Relaxed structures: P63/mmc La(0001) on Ccce AuSn4(001)

3 cells of La(0001) on 1 of AuSn4(001), with [01-10] along [100]; the film is strained by +4.9% and +0.6% in the plane and −2.6% along its normal. The learned potential PET-MAD placed the film on the substrate, for up to three pairs of terminations. DFT then relaxed up to 6 Å on each side of the interface, with the rest of the substrate held and the rest of the film rigid, and the same atoms of each slab alone.

The interface (Au4La12Sn16), relaxed in r2SCAN+rVV10:
32
Lattice="6.5326 0 0 3.2663 5.9015 0 0 0 35.84" pbc="T T F"
Sn 5.284 1.385 6.946
Sn 4.532 4.513 6.955
Au 3.271 0.008 8.168
Sn 1.023 1.556 8.863
Sn 8.782 4.354 8.862
Sn 4.442 1.577 10.13
Sn 5.359 4.329 10.122
Au 0 0.001 11.146
Sn 2.198 1.545 12.214
Sn 7.601 4.356 12.214
Sn 5.464 1.545 13.31
Sn 4.335 4.356 13.31
Au 6.579 5.86 14.357
Sn 1.217 1.67 15.425
Sn 8.827 4.412 15.739
Sn 5.428 4.254 16.375
Sn 4.476 1.339 16.545
Sn 1.956 0.72 18.341
Sn 7.321 3.553 18.558
Au 5.659 0.039 18.707
La 4.02 3.337 19.433
La 7.026 1.492 21.075
La 7.041 5.524 21.073
La 4.838 1.493 23.619
La 8.351 3.34 23.573
La 4.876 5.158 23.552
La 7.197 1.422 26.53
La 3.931 3.389 26.53
La 7.197 5.356 26.53
La 2.834 1.421 29.242
La 6.1 3.388 29.242
La 9.366 5.355 29.242

The strained slab of P63/mmc La(0001) alone (La12), relaxed in r2SCAN+rVV10:
12
Lattice="6.5326 0 0 3.2663 5.9015 0 0 0 21.6" pbc="T T F"
La 7.223 1.437 6.482
La 3.953 3.4 6.484
La 7.224 5.369 6.48
La 5.045 1.361 9.28
La 8.311 3.328 9.281
La 5.045 5.298 9.277
La 1.033 1.451 12.337
La 4.299 3.418 12.337
La 7.565 5.385 12.337
La 3.202 1.45 15.05
La 6.468 3.417 15.05
La 3.202 5.384 15.05
